Relaxed surfaces of La2Cu2Rh (Cmcm)

Miller indices refer to the conventional cell with roughly a = 4.0 Å, b = 26.6 Å, c = 4.2 Å. A slab's termination, or an adsorbate's site, needn't be the most stable one. Unless it was free, the lattice is the bulk crystal's, which may come from another functional.

A (010) slab with N added as an adsorbate (8 Cu, 8 La, 1 N and 4 Rh atoms), relaxed in RPBE with the first 14 atoms held:
21
Lattice="4.0607 4.2174 0 -4.0607 4.2174 0 0 0 26.5684" pbc="T T F"
La 0 3.163 6.549
La 0 7.38 6.549
Rh -2.03 5.272 7.34
Rh 2.03 5.272 7.34
Cu -2.03 3.163 8.896
Cu 2.03 3.163 8.896
La 0 1.054 10.048
La 0 5.272 10.048
Cu -2.03 3.163 11.387
Cu 2.03 3.163 11.387
Cu -2.03 5.272 12.681
Cu 2.03 5.272 12.681
La 0 3.163 14.02
La 0 7.38 14.02
Cu -2.03 5.272 15.134
Cu 2.03 5.272 15.138
Rh -2.03 3.122 16.579
Rh 2.03 3.205 16.579
N -2.03 5.272 17.157
La -0.16 1.054 17.694
La 0.16 5.272 17.694

A (010) slab (8 Cu, 8 La and 4 Rh atoms), relaxed in RPBE with the first 14 atoms held:
20
Lattice="4.0607 4.2174 0 -4.0607 4.2174 0 0 0 26.5684" pbc="T T F"
La 0 3.163 6.549
La 0 7.38 6.549
Rh -2.03 5.272 7.34
Rh 2.03 5.272 7.34
Cu -2.03 3.163 8.896
Cu 2.03 3.163 8.896
La 0 1.054 10.048
La 0 5.272 10.048
Cu -2.03 3.163 11.387
Cu 2.03 3.163 11.387
Cu -2.03 5.272 12.681
Cu 2.03 5.272 12.681
La 0 3.163 14.02
La 0 7.38 14.02
Cu -2.03 5.267 15.168
Cu 2.03 5.285 15.172
Rh -2.03 3.179 16.736
Rh 2.03 3.174 16.702
La 0.002 0.97 17.521
La -0.002 5.187 17.521
